Relaxed crystal structures

Y3Pt2In3 (P-62m), relaxed in r2SCAN:
{"group": "P-62m", "cell": {"a": 7.676, "c": 3.653}, "sites": [["Y", "3f", 0.4203, 0, 0], ["Pt", "2d", "1/3", "2/3", 0.5], ["In", "3g", 0.7681, 0, 0.5]]}

Pt3In2 (P63/mmc), relaxed in r2SCAN:
{"group": "P6_3/mmc", "cell": {"a": 5.612, "c": 13.825}, "sites": [["Pt", "12k", 0.1657, 0.3314, 0.0905], ["In", "2b", 0, 0, 0.25], ["In", "2c", "1/3", "2/3", 0.25], ["In", "4f", "1/3", "2/3", 0.5823]]}

Y2PtGa3 (Cm), relaxed in r2SCAN:
{"group": "Cm", "cell": {"a": 10.286, "b": 4.404, "c": 7.124, "beta": 132.44}, "sites": [["Y", "2a", 0, 0, 0], ["Y", "2a", 0.0853, 0, 0.5929], ["Pt", "2a", 0.3737, 0, 0.5856], ["Ga", "2a", 0.3762, 0, 0.1988], ["Ga", "2a", 0.6986, 0, 0.9959], ["Ga", "2a", 0.7069, 0, 0.4049]]}

YPt3Al2 (P63/mmc), relaxed in r2SCAN:
{"group": "P6_3/mmc", "cell": {"a": 4.324, "c": 12.666}, "sites": [["Y", "2b", 0, 0, 0.25], ["Pt", "2a", 0, 0, 0], ["Pt", "4f", "1/3", "2/3", 0.1251], ["Al", "4f", "1/3", "2/3", 0.5757]]}

YPt3P (P4mm), relaxed in r2SCAN:
{"group": "P4mm", "cell": {"a": 3.977, "c": 5.485}, "sites": [["Y", "1a", 0, 0, 0], ["Pt", "1b", 0.5, 0.5, 0.1596], ["Pt", "2c", 0.5, 0, 0.5193], ["P", "1b", 0.5, 0.5, 0.7526]]}

La3Pt4In4 (Immm), relaxed in r2SCAN:
{"group": "Immm", "cell": {"a": 4.168, "b": 8.027, "c": 15.343}, "sites": [["La", "2a", 0, 0, 0], ["La", "4j", 0.5, 0, 0.3853], ["Pt", "4h", 0, 0.2124, 0.5], ["Pt", "4i", 0, 0, 0.2306], ["In", "8l", 0, 0.3046, 0.3257]]}

YPt3Al2 (Imma), relaxed in r2SCAN:
{"group": "Imma", "cell": {"a": 7.581, "b": 9.616, "c": 5.725}, "sites": [["Y", "4e", 0, 0.25, 0.3086], ["Pt", "4d", 0.25, 0.25, 0.75], ["Pt", "8f", 0.2849, 0, 0], ["Al", "8h", 0, 0.0827, 0.8057]]}
